Relaxed structures from a DFT study of one HF molecule in amorphous SiBCN with 8% H (modelled as Si28B24N54C8H10)

They can include metastable forms, forms that only their symmetry keeps from distorting, and reference structures, such as a clean host or a free molecule. Many lattices were held, and may come from another functional. Learned potentials proposed many of the starting structures, and made any amorphous part.

A cell of the film with one added HF (24 B, 8 C, 1 F, 11 H, 54 N and 28 Si atoms), relaxed in r2SCAN+rVV10:
126
Lattice="11.104 -0.0794 -0.009 -0.0814 11.1302 0.3757 -0.0096 0.3697 10.8631" pbc="T T T"
Si 5.935 3.825 0.325
N 5.6 5.481 0.306
N 10.888 7.183 0.263
C 2.475 7.53 0.485
N 3.843 10.134 0.518
N 9.081 8.947 0.563
B 8.114 7.826 0.728
N 10.765 3.293 0.759
N 2.258 4.773 0.793
N 10.936 10.339 1.146
H 5.466 5.827 1.262
B 2.191 6.136 1.27
Si 5.728 8.331 1.269
B 9.461 10.164 1.281
C 2.132 1.714 1.392
Si 3.906 2.245 1.398
Si 1.303 3.394 1.427
B 4.816 10.799 1.427
Si 2.924 9 1.604
N 8.942 0.031 1.783
Si 10.679 6.448 1.813
N 7.148 7.492 1.81
N 4.616 0.79 1.872
N 6.13 3.359 1.935
B 9.946 3.612 1.933
C 6.002 9.998 1.924
N 9.552 4.99 2.186
B 0.46 9.957 2.349
N 1.252 6.345 2.394
C 4.303 8.196 2.504
N 1.906 10.016 2.613
B 5.06 4.199 2.732
Si 2.074 0.532 2.846
N 3.896 3.36 2.767
N 9.902 7.483 2.835
Si 7.357 10.717 2.877
B 6.968 2.801 2.975
N 9.904 2.606 3.116
B 5.033 9.423 3.116
B 8.462 5.058 3.23
N 5.242 5.457 3.201
Si 10.021 0.108 3.267
B 0.18 2.31 3.344
N 1.145 3.387 3.255
B 9.569 8.773 3.36
N 0.467 0.955 3.491
N 10.639 9.677 3.472
Si 4.908 0.672 3.603
C 6.762 1.223 3.582
N 7.811 3.806 3.63
Si 7.314 7.456 3.603
Si 4.447 6.812 3.733
B 1.486 6.555 3.8
C 8.131 9.073 3.889
Si 2.757 2.947 3.959
B 9.826 6.597 3.982
N 3.19 1.208 4.079
N 8.421 6.173 4.18
N 4.892 10.093 4.41
N 2.826 6.553 4.523
N 8.926 0.111 4.629
Si 9.117 3.114 4.58
C 0.143 6.364 4.642
N 5.858 7.549 4.572
B 7.817 1.104 4.725
H 5.957 4.132 4.997
B 8.107 9.953 5.136
Si 0.629 4.572 5.168
N 2.318 3.891 5.338
Si 5.647 8.948 5.55
N 8.129 2.163 5.683
N 10.243 3.797 5.686
N 5.948 3.613 5.884
Si 2.864 5.435 5.865
H 0.784 9.185 6.147
N 7.089 9.737 6.124
B 7.311 3.226 6.302
Si 0.14 6.928 6.452
N 4.331 5.38 6.689
N 1.206 5.531 6.775
B 5.071 4.087 6.886
H 8.91 6.704 6.869
N 4.795 8.289 6.878
N 0.725 8.52 6.92
H 8.495 1.271 6.958
H 7.108 10.229 7.016
Si 9.654 4.504 7.229
N 9.775 6.242 7.154
N 7.986 4.012 7.358
H 4.135 8.888 7.379
Si 4.883 6.732 7.64
F 8.373 0.694 7.752
H 4.633 0.992 7.88
B 1.042 4.834 8.107
N 5.35 3.521 8.215
N 10.875 4.115 8.464
N 6.318 6.198 8.483
Si 6.782 4.481 8.552
Si 1.175 8.941 8.57
N 4.287 1.239 8.809
N 2.263 5.073 8.828
B 2.438 6.498 8.873
N 3.72 7.044 8.863
N 2.816 9.635 9.012
H 9.476 1.362 9.192
B 4.67 2.598 9.171
N 1.246 7.313 9.154
N 10.395 1.481 9.626
H 8.52 7.548 9.606
N -0.076 9.683 9.614
N 1.795 0.646 9.945
Si 10.994 3.086 9.913
Si 3.181 11.096 9.893
Si 3.718 8.357 9.975
N 1.589 3.051 10.11
N 7.27 3.965 10.11
Si 6.328 6.926 10.087
Si 2.799 4.275 10.217
N 7.964 7.337 10.434
N 5.402 8.392 10.425
Si 0.13 11.249 10.375
H 8.1 4.426 10.494
C 4.369 3.311 10.582
B 1.121 7.584 10.572
B 10.297 8.809 10.684
B 1.887 1.811 10.786

A cell of the film with one added HF (24 B, 8 C, 1 F, 11 H, 54 N and 28 Si atoms), relaxed in r2SCAN+rVV10:
126
Lattice="11.104 -0.0794 -0.009 -0.0814 11.1302 0.3757 -0.0096 0.3697 10.8631" pbc="T T T"
Si 5.955 3.83 0.33
N 5.631 5.488 0.312
N 10.908 7.189 0.252
C 2.491 7.55 0.46
N 3.852 10.137 0.518
N 9.088 8.944 0.552
B 8.131 7.817 0.718
N 10.8 3.317 0.753
N 2.278 4.783 0.785
N 10.945 10.317 1.149
H 5.515 5.828 1.275
B 2.212 6.148 1.252
Si 5.75 8.333 1.255
B 9.471 10.148 1.29
C 2.148 1.728 1.379
Si 3.932 2.253 1.405
Si 1.329 3.413 1.444
B 4.833 10.804 1.425
Si 2.94 9.001 1.601
N 8.955 0.024 1.778
Si 10.701 6.452 1.803
N 7.167 7.491 1.798
N 4.624 0.787 1.875
N 6.125 3.34 1.934
B 9.97 3.623 1.926
C 6.024 10.002 1.902
N 9.574 5 2.171
N 1.279 6.361 2.38
B 0.476 9.949 2.355
C 4.323 8.19 2.481
N 1.921 10.018 2.605
B 5.069 4.195 2.73
Si 2.088 0.539 2.832
N 3.898 3.369 2.772
N 9.923 7.487 2.824
Si 7.367 10.72 2.883
B 6.98 2.797 2.972
N 9.918 2.617 3.103
B 5.053 9.418 3.091
B 8.479 5.06 3.214
N 5.265 5.456 3.179
Si 10.035 0.104 3.268
B 0.188 2.314 3.333
N 1.158 3.392 3.26
B 9.587 8.772 3.362
N 0.478 0.96 3.471
N 10.658 9.675 3.479
Si 4.914 0.662 3.613
C 6.77 1.218 3.591
N 7.826 3.812 3.599
Si 7.335 7.453 3.591
Si 4.471 6.808 3.716
B 1.514 6.556 3.791
C 8.148 9.067 3.884
Si 2.77 2.939 3.965
B 9.848 6.597 3.969
N 3.194 1.209 4.059
N 8.444 6.173 4.168
N 4.908 10.075 4.38
N 2.854 6.543 4.513
N 5.879 7.546 4.546
N 8.938 0.104 4.619
Si 9.128 3.119 4.575
C 0.169 6.368 4.628
B 7.84 1.113 4.74
H 5.992 4.05 5.008
B 8.117 9.953 5.127
Si 0.65 4.573 5.152
N 2.331 3.885 5.339
Si 5.651 8.942 5.529
N 8.165 2.176 5.657
N 10.263 3.813 5.671
N 5.977 3.556 5.908
Si 2.891 5.424 5.859
H 0.78 9.199 6.13
N 7.095 9.734 6.108
B 7.354 3.18 6.317
Si 0.159 6.927 6.436
N 4.355 5.339 6.689
N 1.236 5.543 6.768
N 4.842 8.216 6.847
B 5.098 4.048 6.895
H 8.933 6.701 6.852
N 0.73 8.533 6.902
F 3.873 10.845 6.901
H 7.04 10.284 6.961
N 9.798 6.243 7.145
Si 9.676 4.5 7.219
N 8.017 3.998 7.37
H 4.191 8.799 7.354
Si 4.917 6.686 7.632
H 3.434 10.349 7.642
H 4.56 1.021 7.882
B 1.068 4.846 8.098
N 5.381 3.509 8.234
N 10.904 4.126 8.456
N 6.342 6.173 8.49
Si 6.817 4.46 8.56
Si 1.156 8.949 8.552
N 4.299 1.254 8.843
N 2.283 5.091 8.828
N 3.741 7.058 8.841
B 2.458 6.514 8.859
N 2.838 9.679 8.967
N 1.265 7.333 9.139
B 4.691 2.606 9.197
H 8.551 7.528 9.599
N -0.073 9.693 9.606
H 9.375 1.428 9.687
N 10.393 1.498 9.667
N 1.787 0.654 9.943
Si 11.029 3.112 9.911
Si 3.189 11.131 9.924
Si 3.751 8.363 9.959
N 1.62 3.054 10.075
N 7.3 3.953 10.127
Si 6.353 6.919 10.08
Si 2.821 4.282 10.211
N 7.99 7.326 10.426
N 5.43 8.395 10.406
Si 0.132 11.252 10.389
H 8.118 4.435 10.511
C 4.389 3.328 10.593
B 1.139 7.599 10.558
B 10.308 8.81 10.68
B 1.892 1.827 10.78

A cell of the film with one added HF (24 B, 8 C, 1 F, 11 H, 54 N and 28 Si atoms), relaxed in r2SCAN+rVV10:
126
Lattice="11.104 -0.0794 -0.009 -0.0814 11.1302 0.3757 -0.0096 0.3697 10.8631" pbc="T T T"
N 10.874 7.191 0.245
Si 5.919 3.829 0.312
N 5.584 5.481 0.287
C 2.458 7.539 0.462
N 9.061 8.952 0.546
N 3.822 10.146 0.487
N 10.755 3.311 0.744
B 8.097 7.83 0.71
N 2.238 4.786 0.78
N 10.918 10.337 1.125
H 5.422 5.829 1.239
Si 5.708 8.339 1.25
B 2.18 6.15 1.255
B 9.444 10.164 1.267
C 2.113 1.727 1.371
Si 3.889 2.253 1.382
Si 1.29 3.409 1.423
B 4.794 10.808 1.402
Si 2.906 9.013 1.577
N 8.925 0.048 1.748
Si 10.671 6.454 1.795
N 7.127 7.495 1.786
N 4.592 0.793 1.855
N 6.106 3.359 1.92
B 9.935 3.623 1.921
C 5.984 10.008 1.902
N 9.547 5.002 2.169
B 0.446 9.965 2.33
N 1.246 6.362 2.382
C 4.283 8.209 2.482
N 1.891 10.027 2.591
B 5.039 4.203 2.713
Si 2.06 0.543 2.824
N 3.876 3.365 2.753
N 9.895 7.491 2.813
Si 7.343 10.733 2.854
B 6.955 2.81 2.959
N 9.889 2.615 3.1
B 5.016 9.435 3.091
Si 10.007 0.128 3.235
N 1.13 3.4 3.249
B 8.452 5.068 3.208
N 5.214 5.466 3.17
B 0.164 2.321 3.331
B 9.556 8.784 3.325
N 10.621 9.692 3.446
N 0.455 0.967 3.467
Si 4.895 0.684 3.588
C 6.745 1.229 3.573
N 7.799 3.821 3.595
Si 7.304 7.462 3.571
Si 4.43 6.822 3.705
B 1.475 6.577 3.789
C 8.118 9.082 3.838
Si 2.744 2.953 3.949
B 9.816 6.61 3.963
N 3.173 1.214 4.062
N 8.411 6.186 4.159
N 4.88 10.098 4.394
N 2.817 6.58 4.518
N 5.846 7.553 4.544
N 8.915 0.119 4.59
Si 9.098 3.123 4.571
C 0.134 6.384 4.628
B 7.812 1.122 4.725
H 5.963 4.085 4.989
Si 0.62 4.586 5.144
B 8.119 9.957 5.085
N 2.312 3.907 5.322
Si 5.674 8.963 5.5
N 8.125 2.184 5.649
N 10.234 3.821 5.662
N 5.941 3.592 5.89
Si 2.856 5.448 5.851
H 0.741 9.207 6.135
N 7.127 9.709 6.082
B 7.315 3.198 6.302
Si 0.128 6.939 6.438
N 4.335 5.406 6.663
N 1.203 5.548 6.759
H 8.902 6.711 6.848
B 5.068 4.099 6.875
N 4.873 8.37 6.935
N 0.714 8.534 6.903
H 7.075 10.26 6.935
N 9.766 6.251 7.141
H 3.936 8.748 7.104
Si 9.644 4.509 7.21
N 7.98 4.017 7.353
Si 4.892 6.734 7.638
H 4.67 0.991 7.921
H 5.481 9.521 7.958
B 1.037 4.85 8.09
N 5.333 3.556 8.216
N 10.872 4.131 8.447
F 5.775 10.371 8.363
Si 6.78 4.489 8.54
N 6.32 6.217 8.472
Si 1.153 8.957 8.557
N 4.226 1.294 8.789
N 2.258 5.09 8.813
B 2.422 6.516 8.848
N 3.699 7.076 8.817
N 2.781 9.653 8.997
N 1.229 7.326 9.133
B 4.633 2.631 9.16
H 9.348 1.419 9.613
N 10.365 1.5 9.636
H 8.508 7.543 9.59
N 10.997 9.614 9.584
N 1.765 0.663 9.919
Si 10.989 3.111 9.899
Si 3.161 11.122 9.861
Si 3.696 8.379 9.952
N 1.58 3.064 10.083
N 7.262 3.973 10.103
Si 6.315 6.932 10.083
Si 2.784 4.291 10.205
N 7.952 7.34 10.419
N 5.374 8.379 10.419
Si 0.11 11.256 10.362
H 8.083 4.445 10.493
C 4.349 3.33 10.575
B 1.105 7.591 10.552
B 10.278 8.815 10.667
B 1.863 1.825 10.765

A cell of the film with one added HF (24 B, 8 C, 1 F, 11 H, 54 N and 28 Si atoms), relaxed in r2SCAN+rVV10:
126
Lattice="10.8707 -0.2289 -0.0519 -0.2231 10.5665 0.1916 -0.0563 0.1841 11.2328" pbc="T T T"
H 7.136 0.14 0.118
H 8.99 4.268 0.053
N 10.81 0.003 0.336
Si 4.983 7.105 0.445
N 2.235 1.042 0.612
N 3.286 4.318 0.611
H 2.528 3.656 0.705
Si 8.485 2.137 0.794
N 9.208 3.678 0.857
B 0.85 1.212 0.963
N 6.679 7.36 0.985
N 8.705 8.892 1.063
B 9.359 10.22 1.177
Si 5.676 2.998 1.524
N 3.847 6.823 1.636
N 8.998 0.742 1.702
N 6.966 1.951 1.664
N 4.176 10.142 1.692
Si 3.266 0.835 1.961
N 0.591 2.113 2.034
Si 3.91 5.122 2.031
B 9.31 4.272 2.179
Si 7.085 5.957 2.214
Si 7.575 8.441 2.332
N 4.324 2.186 2.497
C 5.774 4.621 2.459
N 8.68 5.474 2.564
Si 7.626 0.824 2.749
N 6.751 9.8 2.891
B 0.48 3.157 3.022
B 0.635 1.089 3.12
Si 5.048 9.666 3.117
N 10.047 3.535 3.187
Si 3.208 7.167 3.178
H 0.904 7.527 3.287
C 2.056 0.489 3.411
N 2.805 5.398 3.355
N 1.776 8.018 3.497
C 7.358 7.191 3.628
N 4.538 8.179 3.784
N 10.482 0.888 4.074
B 8.511 6.088 4.107
N 5.203 0.223 4.191
Si 4.746 1.833 4.19
N 7.906 1.771 4.186
B 2.318 1.855 4.31
Si 9.508 2.36 4.29
C 1.487 3.151 4.282
B 2.488 4.391 4.431
Si 6.211 4.507 4.419
Si 1.583 9.401 4.48
Si 5.831 7.408 4.623
N 5.213 5.842 4.88
N 9.743 6.608 4.871
N 7.811 4.973 4.985
H 10.39 5.826 5.008
N -0.042 9.474 5.128
B 0.107 0.316 5.257
N 3.393 1.77 5.284
C 5.759 2.894 5.274
H 5.054 10.323 5.29
B 7.099 2.031 5.393
N 3.267 4.503 5.615
B 0.665 2.555 5.673
B 4.029 5.758 5.662
N 10.176 2.827 5.829
Si 10.173 7.902 5.93
N 2.535 9.378 5.921
N 6.079 8.078 6.246
Si 2.842 0.459 6.279
C 0.979 1.112 6.389
B 7.936 5.153 6.446
Si 4.302 3.46 6.496
N 7.758 1.489 6.575
B 7.475 7.71 6.594
N 8.645 8.564 6.704
C 3.689 6.769 6.756
N 0.665 7.581 6.985
Si 2.373 8.009 7.023
Si 9.118 2.528 7.105
B 5.025 7.514 7.066
N 7.625 6.386 7.198
N 8.192 3.999 7.374
N 5.23 4.681 7.436
H 0.452 6.751 7.55
N 3.945 0.225 7.595
B 7.208 1.159 7.867
N 3.547 2.781 7.935
Si 0.349 0.742 8.146
B 4.285 5.738 8.076
Si 6.612 3.987 8.165
Si 8.579 9.26 8.315
H 9.313 4.819 8.397
Si 4.561 1.527 8.542
N 9.934 1.725 8.477
N 5.183 7.149 8.539
N 7.993 0.164 8.596
C 6.28 2.173 8.628
N 2.941 8.606 8.626
N 10.188 9.606 8.705
B 2.75 10.064 8.684
Si 6.964 6.675 8.802
B 2.941 3.689 8.911
F 10.046 5.252 8.866
H -0.049 9.044 8.862
N 1.828 0.305 9.051
N 3.397 5.052 9.199
B 8.77 1.241 9.285
B 4.157 8.112 9.255
N 6.947 5.107 9.511
N 7.768 8.091 9.467
N 2.042 2.978 9.778
N 4.185 0.898 10.137
B 6.721 2.439 10.115
Si 2.502 1.365 10.21
N 8.082 1.989 10.37
H 1.479 3.524 10.422
B 5.99 4.783 10.538
B 3.728 5.103 10.614
N 4.451 8.542 10.607
N 5.916 3.403 10.989
N 5.019 5.777 10.951
Si 7.427 8.715 11.067
N 6.368 10.082 11.172
H 0.098 10.285 11.213
Si 4.669 10.167 11.253

A cell of the film with one added HF (24 B, 8 C, 1 F, 11 H, 54 N and 28 Si atoms), relaxed in r2SCAN+rVV10:
126
Lattice="10.8707 -0.2289 -0.0519 -0.2231 10.5665 0.1916 -0.0563 0.1841 11.2328" pbc="T T T"
H 7.139 0.139 0.074
H 8.924 4.266 0.069
N 10.833 -0.031 0.367
Si 4.988 7.098 0.446
N 2.243 1.045 0.616
N 3.286 4.321 0.614
H 2.523 3.664 0.717
Si 8.481 2.129 0.789
N 9.199 3.674 0.853
B 0.857 1.201 0.972
N 6.68 7.356 0.977
N 8.704 8.889 1.067
B 9.367 10.21 1.187
Si 5.677 2.997 1.521
N 3.858 6.821 1.64
N 8.999 0.74 1.698
N 6.962 1.946 1.658
N 4.177 10.142 1.697
Si 3.27 0.838 1.966
N 0.591 2.116 2.031
Si 3.913 5.121 2.036
B 9.308 4.273 2.174
Si 7.085 5.957 2.209
Si 7.571 8.444 2.33
N 4.326 2.188 2.499
C 5.776 4.619 2.456
N 8.68 5.477 2.552
Si 7.627 0.826 2.747
N 6.75 9.802 2.895
B 0.481 3.161 3.019
B 0.634 1.095 3.122
Si 5.049 9.667 3.123
N 10.05 3.541 3.183
Si 3.209 7.171 3.176
H 0.908 7.551 3.251
C 2.057 0.498 3.415
N 2.805 5.402 3.358
N 1.78 8.028 3.492
C 7.353 7.193 3.618
N 4.537 8.181 3.791
N 10.481 0.895 4.075
B 8.509 6.095 4.097
N 5.199 0.226 4.195
Si 4.748 1.838 4.192
N 7.904 1.78 4.18
B 2.318 1.862 4.314
Si 9.506 2.37 4.289
C 1.485 3.157 4.283
B 2.485 4.397 4.434
Si 6.22 4.508 4.417
Si 1.583 9.409 4.474
Si 5.833 7.405 4.62
N 9.743 6.623 4.849
N 5.214 5.839 4.877
N 7.817 4.988 4.973
H 10.4 5.847 4.967
N -0.038 9.483 5.129
B 0.106 0.324 5.257
N 3.394 1.778 5.29
C 5.761 2.898 5.277
H 5.054 10.327 5.295
B 7.097 2.024 5.396
N 3.263 4.508 5.62
B 0.657 2.558 5.675
B 4.033 5.758 5.663
N 10.17 2.83 5.831
Si 10.171 7.908 5.917
N 2.537 9.385 5.918
N 6.089 8.068 6.243
Si 2.837 0.466 6.281
C 0.976 1.116 6.392
B 7.94 5.142 6.442
Si 4.299 3.46 6.496
N 7.752 1.454 6.566
B 7.487 7.706 6.594
N 8.653 8.567 6.703
C 3.694 6.774 6.76
N 0.679 7.562 6.943
Si 2.374 8.01 6.997
Si 9.095 2.54 7.102
B 5.036 7.513 7.065
N 7.641 6.384 7.2
N 8.124 3.963 7.307
N 5.218 4.688 7.442
H 0.493 6.701 7.463
N 3.948 0.211 7.594
B 7.204 1.144 7.861
N 3.547 2.775 7.937
Si 0.34 0.742 8.148
B 4.273 5.731 8.073
Si 6.611 3.982 8.152
Si 8.588 9.257 8.319
Si 4.563 1.522 8.543
N 9.925 1.731 8.47
N 5.195 7.173 8.541
N 7.989 0.154 8.597
C 6.276 2.165 8.623
N 2.908 8.594 8.656
N 10.188 9.612 8.713
B 2.749 10.077 8.683
Si 6.982 6.668 8.797
B 2.941 3.684 8.913
N 1.83 0.312 9.046
H -0.08 9.091 9.106
N 3.385 5.054 9.198
B 8.765 1.236 9.277
B 4.183 8.111 9.26
N 6.95 5.101 9.506
N 7.787 8.08 9.471
H 1.765 8.12 9.712
N 2.043 2.976 9.783
N 4.184 0.887 10.136
B 6.718 2.435 10.109
Si 2.502 1.361 10.214
F 0.987 7.938 10.288
N 8.076 1.98 10.367
H 1.507 3.522 10.448
B 5.989 4.779 10.53
B 3.723 5.104 10.616
N 4.439 8.535 10.611
N 5.017 5.774 10.942
N 5.913 3.4 10.984
Si 7.437 8.708 11.066
N 6.365 10.069 11.165
H 0.133 10.223 11.285
Si 4.668 10.164 11.26

A cell of the film with one added HF (24 B, 8 C, 1 F, 11 H, 54 N and 28 Si atoms), relaxed in r2SCAN+rVV10:
126
Lattice="10.8707 -0.2289 -0.0519 -0.2231 10.5665 0.1916 -0.0563 0.1841 11.2328" pbc="T T T"
H 7.128 0.134 0.104
H 8.896 4.254 0.078
N 10.813 -0.005 0.353
Si 4.985 7.099 0.441
N 2.234 1.045 0.62
N 3.314 4.303 0.624
H 2.565 3.631 0.727
Si 8.47 2.112 0.796
N 9.183 3.661 0.858
B 0.848 1.213 0.971
N 6.681 7.357 0.985
N 8.69 8.9 1.061
B 9.358 10.215 1.187
Si 5.673 2.994 1.523
N 3.862 6.817 1.639
N 8.996 0.737 1.715
N 6.955 1.936 1.665
F -0.065 6.972 1.714
N 4.172 10.143 1.7
Si 3.265 0.838 1.969
N 0.583 2.126 2.032
Si 3.922 5.122 2.044
H 9.951 6.369 1.99
B 9.297 4.246 2.172
Si 7.084 5.966 2.211
Si 7.565 8.451 2.328
N 4.324 2.191 2.502
C 5.795 4.615 2.463
N 8.715 5.507 2.52
Si 7.62 0.821 2.759
N 6.744 9.8 2.905
B 0.471 3.166 3.024
H 0.965 7.675 3.007
B 0.633 1.103 3.123
Si 5.041 9.665 3.128
N 10.029 3.534 3.19
Si 3.212 7.176 3.176
C 2.053 0.509 3.417
N 2.82 5.404 3.364
N 1.803 8.055 3.47
C 7.361 7.191 3.621
N 4.55 8.173 3.793
N 10.48 0.896 4.076
B 8.505 6.107 4.13
N 5.191 0.225 4.198
Si 4.744 1.838 4.195
N 7.898 1.772 4.192
B 2.313 1.872 4.314
Si 9.499 2.359 4.3
C 1.477 3.167 4.286
B 2.488 4.402 4.436
Si 6.221 4.502 4.424
Si 1.588 9.409 4.468
Si 5.838 7.402 4.628
N 5.224 5.835 4.885
H 10.419 5.861 4.943
N 9.737 6.621 4.867
N 7.824 4.984 4.969
N -0.036 9.485 5.127
B 0.11 0.325 5.257
N 3.389 1.785 5.288
C 5.761 2.893 5.284
H 5.041 10.326 5.299
B 7.093 2.015 5.408
N 3.266 4.506 5.622
B 0.655 2.561 5.678
B 4.037 5.755 5.665
N 10.165 2.826 5.837
Si 10.179 7.912 5.917
N 2.54 9.387 5.913
Si 2.839 0.467 6.277
N 6.093 8.066 6.25
C 0.977 1.118 6.391
B 7.947 5.136 6.445
Si 4.296 3.46 6.502
N 7.751 1.442 6.577
B 7.49 7.698 6.599
N 8.656 8.559 6.704
C 3.697 6.77 6.757
N 0.683 7.572 6.952
Si 2.39 8.018 7.01
Si 9.094 2.53 7.109
B 5.036 7.507 7.07
N 7.643 6.375 7.201
N 8.124 3.954 7.306
N 5.222 4.68 7.447
H 0.511 6.683 7.427
N 3.94 0.23 7.591
B 7.205 1.135 7.873
N 3.542 2.781 7.944
Si 0.346 0.745 8.147
B 4.285 5.735 8.083
Si 6.612 3.974 8.155
Si 8.587 9.251 8.316
Si 4.557 1.524 8.546
N 9.928 1.724 8.479
N 5.188 7.144 8.543
N 7.998 0.146 8.609
C 6.276 2.157 8.631
N 2.945 8.609 8.62
N 10.195 9.602 8.702
B 2.75 10.068 8.682
Si 6.973 6.658 8.798
B 2.941 3.688 8.922
H -0.034 9.05 8.877
N 1.826 0.307 9.052
N 3.393 5.052 9.21
B 8.769 1.23 9.287
B 4.157 8.11 9.255
N 6.961 5.091 9.51
N 7.779 8.075 9.469
N 2.042 2.977 9.792
N 4.179 0.889 10.14
B 6.718 2.428 10.113
Si 2.498 1.359 10.216
N 8.077 1.973 10.373
H 1.516 3.523 10.466
B 5.999 4.774 10.535
B 3.739 5.096 10.623
N 4.444 8.535 10.608
N 5.031 5.771 10.948
N 5.919 3.396 10.99
Si 7.426 8.713 11.061
N 6.358 10.073 11.172
H 0.106 10.267 11.246
Si 4.66 10.16 11.259

A cell of the film with one added HF (24 B, 8 C, 1 F, 11 H, 54 N and 28 Si atoms), relaxed in r2SCAN+rVV10:
126
Lattice="10.9012 0.1096 -0.1954 0.1128 10.5023 0.195 -0.1975 0.1943 11.1791" pbc="T T T"
N 1.049 0.581 -0.004
B 2.421 1.247 0.03
Si 7.821 2.062 0.096
N 7.612 3.765 0.113
N 5.033 3.934 0.118
B 7.397 7.072 0.095
H 8.489 4.268 0.249
N 0.301 7.453 0.256
Si 3.371 3.797 0.49
N 10.804 3.095 0.703
B 9.883 7.261 0.66
B 1.662 7.612 0.805
Si 9.968 1.521 0.93
Si 3.525 9.668 0.888
N 2.724 2.309 0.987
Si 6.357 4.515 1.103
N 7.074 6.064 1.072
N 5.216 9.78 1.139
B 6.137 8.672 1.172
B 1.115 10.521 1.565
N 8.472 1.829 1.743
N 3.181 4.892 1.725
N 10.633 0.196 1.808
B 1.907 5.512 1.916
N 9.572 6.851 2.045
N 1.994 6.981 2.042
B 0.358 3.444 2.187
N 0.712 4.864 2.288
N 6.924 8.283 2.346
C 2.521 10.391 2.315
Si 7.867 6.806 2.396
Si 2.375 1.881 2.582
C 5.71 4.313 2.973
H 6.927 8.975 3.091
B 8.4 1.954 3.157
Si 3.891 4.472 3.174
Si 10.73 6.046 3.151
Si 10.676 0.813 3.413
C 0.616 2.359 3.364
N 3.456 2.756 3.579
Si 2.355 7.088 3.703
N 7.71 5.855 3.786
N 9.024 0.9 4.026
N 7.783 3.02 3.998
B 6.347 5.339 4.014
Si 2.865 9.985 4.058
Si 6.059 2.72 4.205
N 0.713 7.165 4.219
N 3.122 5.619 4.266
N 3.297 8.373 4.277
Si 8.526 4.467 4.46
C 10.305 4.719 4.521
N 1.206 10.389 4.638
N 6.422 0.942 4.728
N 3.845 0.363 4.932
H 4.025 8.147 4.95
B 7.958 0.487 4.98
B 3.422 2.969 5.028
Si 0.558 3.108 5.121
H 9.414 7.04 5.065
B 5.274 0.225 5.378
N 5.926 5.543 5.375
N 4.831 3.297 5.459
B 0.706 9.632 5.6
N 2.198 3.518 5.681
B 0.546 7.27 5.698
H 3.291 0.269 5.802
Si 2.594 5.218 5.904
N 10.007 6.865 5.891
B 4.974 4.642 5.984
B 9.912 5.341 5.994
N 8.28 4.904 6.228
N 1.648 6.567 6.395
N 7.664 7.803 6.477
C 8.545 10.268 6.526
N 0.022 2.029 6.551
Si 7.065 6.19 6.55
C 0.256 8.806 6.594
Si 9.401 8.311 6.843
N 5.548 9.916 6.799
N 4.008 5.183 6.943
Si 9.594 1.09 7.018
B 8.879 3.861 7.164
Si 7.138 9.307 7.242
H 7.498 2.248 7.348
C 10.31 4.444 7.257
N 8.489 2.487 7.384
B 0.07 2.951 7.762
B 1.586 6.617 7.799
H 2.524 0.776 7.859
H 3.847 3.754 7.852
N 2.715 10.262 7.931
N 6.238 5.938 8.069
Si 1.099 9.474 8.123
Si 4.367 9.65 8.095
Si 4.553 6.298 8.203
N 1.586 5.279 8.364
N 4.158 7.987 8.391
F 3.872 2.999 8.476
B 0.142 5.02 8.543
N 10.736 10.737 8.486
N 9.555 7.883 8.58
H 6.812 6.242 8.855
C 1.392 7.759 8.857
N 7.306 8.834 8.94
N 0.166 2.672 9.237
B 2.407 5.149 9.511
B 8.476 8.153 9.459
N 5.271 10.086 9.497
N 3.597 5.991 9.62
Si 10.587 1.234 9.683
N 10.525 5.478 9.675
Si 3.014 7.659 9.729
Si -0.075 7.131 9.785
B 6.229 9.048 9.833
H 5.054 4.223 10.307
N 9.065 1.457 10.567
Si 0.276 3.901 10.559
N 1.963 4.338 10.561
Si 4.955 0.514 10.691
N 3.265 0.702 10.668
N 6.084 1.733 10.877
N 8.55 7.605 10.862
H 5.513 2.6 11.037
N 6.172 8.247 11.037
N 2.643 8.454 11.268
